Relaxed structures from a DFT study of Ti(CH3)2 adsorbed on N/Ti-terminated TiN(100)

They can include metastable forms and reference structures, such as a clean host or a free molecule. Learned potentials proposed many of the starting structures, and made any amorphous part.

A slab (C2H6N48Ti49), relaxed in rev-vdW-DF2 with the first 48 atoms held:
105
Lattice="10.7848 0 0 -4.148 9.9552 0 0 0 22.5" pbc="T T F"
N 0.01 0 6
Ti 2.084 0.415 6
N 4.158 0.83 6
Ti 6.232 1.244 6
N 8.306 1.659 6
Ti -0.405 2.074 6
N 1.669 2.489 6
Ti 3.743 2.904 6
N 5.817 3.318 6
Ti 7.891 3.733 6
N -0.82 4.148 6
Ti 1.254 4.563 6
N 3.328 4.978 6
Ti 5.402 5.392 6
N 7.476 5.807 6
Ti -1.234 6.222 6
N 0.84 6.637 6
Ti 2.914 7.052 6
N 4.988 7.466 6
Ti 7.062 7.881 6
N -1.649 8.296 6
Ti 0.425 8.711 6
N 2.499 9.126 6
Ti 4.573 9.54 6
Ti 0.01 0 8.115
N 2.084 0.415 8.115
Ti 4.158 0.83 8.115
N 6.232 1.244 8.115
Ti 8.306 1.659 8.115
N -0.405 2.074 8.115
Ti 1.669 2.489 8.115
N 3.743 2.904 8.115
Ti 5.817 3.318 8.115
N 7.891 3.733 8.115
Ti -0.82 4.148 8.115
N 1.254 4.563 8.115
Ti 3.328 4.978 8.115
N 5.402 5.392 8.115
Ti 7.476 5.807 8.115
N -1.234 6.222 8.115
Ti 0.84 6.637 8.115
N 2.914 7.052 8.115
Ti 4.988 7.466 8.115
N 7.062 7.881 8.115
Ti -1.649 8.296 8.115
N 0.425 8.711 8.115
Ti 2.499 9.126 8.115
N 4.573 9.54 8.115
N 0.009 -0.001 10.241
Ti 2.107 0.395 10.232
Ti 6.223 1.22 10.23
N 8.305 1.659 10.239
Ti -0.4 2.071 10.209
N 1.669 2.485 10.24
Ti 3.743 2.896 10.217
N 5.818 3.317 10.239
Ti 7.891 3.733 10.21
N -0.82 4.149 10.239
Ti 1.255 4.571 10.216
N 3.329 4.981 10.24
Ti 5.398 5.396 10.209
N 7.477 5.808 10.239
Ti -1.226 6.246 10.23
Ti 2.891 7.071 10.232
N 4.988 7.467 10.241
Ti 7.087 7.888 10.227
N -1.645 8.298 10.25
N 2.495 9.123 10.25
Ti 4.548 9.533 10.227
N 4.159 0.828 10.251
N 0.839 6.638 10.251
Ti 0.425 8.711 10.312
Ti -0.005 0.014 12.226
Ti 8.307 1.675 12.228
Ti 1.654 2.492 12.23
Ti 5.83 3.331 12.229
Ti -0.833 4.135 12.229
Ti 3.343 4.974 12.23
Ti 7.475 5.791 12.228
Ti 5.002 7.452 12.226
Ti 4.145 0.915 12.299
Ti 0.853 6.55 12.299
N 2.064 0.435 12.363
N 6.244 1.273 12.363
N -0.407 2.076 12.38
N 3.743 2.915 12.392
N 7.891 3.733 12.383
N 1.254 4.551 12.392
N 5.404 5.391 12.38
N -1.246 6.194 12.363
N 2.933 7.031 12.363
N 7.042 7.875 12.384
Ti -1.723 8.283 12.356
N 0.425 8.711 12.358
Ti 2.572 9.139 12.356
N 4.592 9.547 12.384
Ti 0.425 8.708 14.237
C -1.571 8.313 14.775
C 2.42 9.107 14.776
H -2.638 8.104 14.903
H 3.487 9.32 14.903
H -1.02 7.488 15.312
H 2.228 8.131 15.308
H -1.373 9.285 15.312
H 1.867 9.926 15.319

A slab (C2H6N48Ti49, net moment 0.6 μB), relaxed in rev-vdW-DF2 with the first 48 atoms held:
105
Lattice="10.7848 0 0 -4.148 9.9552 0 0 0 22.5" pbc="T T F"
N 0.01 0 6
Ti 2.084 0.415 6
N 4.158 0.83 6
Ti 6.232 1.244 6
N 8.306 1.659 6
Ti -0.405 2.074 6
N 1.669 2.489 6
Ti 3.743 2.904 6
N 5.817 3.318 6
Ti 7.891 3.733 6
N -0.82 4.148 6
Ti 1.254 4.563 6
N 3.328 4.978 6
Ti 5.402 5.392 6
N 7.476 5.807 6
Ti -1.234 6.222 6
N 0.84 6.637 6
Ti 2.914 7.052 6
N 4.988 7.466 6
Ti 7.062 7.881 6
N -1.649 8.296 6
Ti 0.425 8.711 6
N 2.499 9.126 6
Ti 4.573 9.54 6
Ti 0.01 0 8.115
N 2.084 0.415 8.115
Ti 4.158 0.83 8.115
N 6.232 1.244 8.115
Ti 8.306 1.659 8.115
N -0.405 2.074 8.115
Ti 1.669 2.489 8.115
N 3.743 2.904 8.115
Ti 5.817 3.318 8.115
N 7.891 3.733 8.115
Ti -0.82 4.148 8.115
N 1.254 4.563 8.115
Ti 3.328 4.978 8.115
N 5.402 5.392 8.115
Ti 7.476 5.807 8.115
N -1.234 6.222 8.115
Ti 0.84 6.637 8.115
N 2.914 7.052 8.115
Ti 4.988 7.466 8.115
N 7.062 7.881 8.115
Ti -1.649 8.296 8.115
N 0.425 8.711 8.115
Ti 2.499 9.126 8.115
N 4.573 9.54 8.115
N 0.011 0 10.241
Ti 2.114 0.413 10.228
Ti 6.213 1.215 10.245
N 8.303 1.659 10.241
Ti -0.399 2.075 10.208
N 1.669 2.488 10.235
Ti 3.745 2.881 10.226
N 5.818 3.316 10.241
Ti 7.893 3.736 10.206
N -0.821 4.145 10.234
Ti 1.251 4.565 10.212
N 3.328 4.979 10.241
Ti 5.401 5.398 10.208
N 7.474 5.805 10.234
Ti -1.234 6.223 10.215
Ti 2.9 7.079 10.228
N 4.987 7.466 10.235
Ti 7.065 7.879 10.212
Ti 4.551 9.533 10.226
N 4.159 0.827 10.252
N 0.839 6.642 10.258
N -1.644 8.297 10.258
Ti 0.436 8.728 10.35
N 2.496 9.126 10.252
Ti 0.007 0.011 12.226
Ti 8.312 1.679 12.228
Ti 1.642 2.501 12.221
Ti 5.833 3.332 12.228
Ti -0.835 4.14 12.226
Ti 3.339 4.979 12.226
Ti 7.475 5.79 12.226
Ti 5.009 7.446 12.221
Ti 4.122 0.915 12.34
Ti 0.829 6.554 12.273
Ti -1.722 8.255 12.273
Ti 2.591 9.126 12.34
N 2.063 0.42 12.365
N 6.255 1.279 12.378
N -0.407 2.073 12.379
N 3.737 2.935 12.372
N 7.89 3.732 12.38
N 1.248 4.56 12.386
N 5.403 5.39 12.379
N -1.249 6.201 12.366
N 2.926 7.034 12.365
N 7.061 7.874 12.386
N 0.427 8.714 12.421
N 4.604 9.547 12.372
Ti 0.598 8.97 14.309
H 3.352 1.741 14.533
H 3.649 8.733 14.532
C 3.821 0.803 14.865
C 2.604 8.804 14.866
H 2.999 0.185 15.316
H 2.351 7.808 15.318
H 4.54 1.076 15.666
H 2.58 9.574 15.666
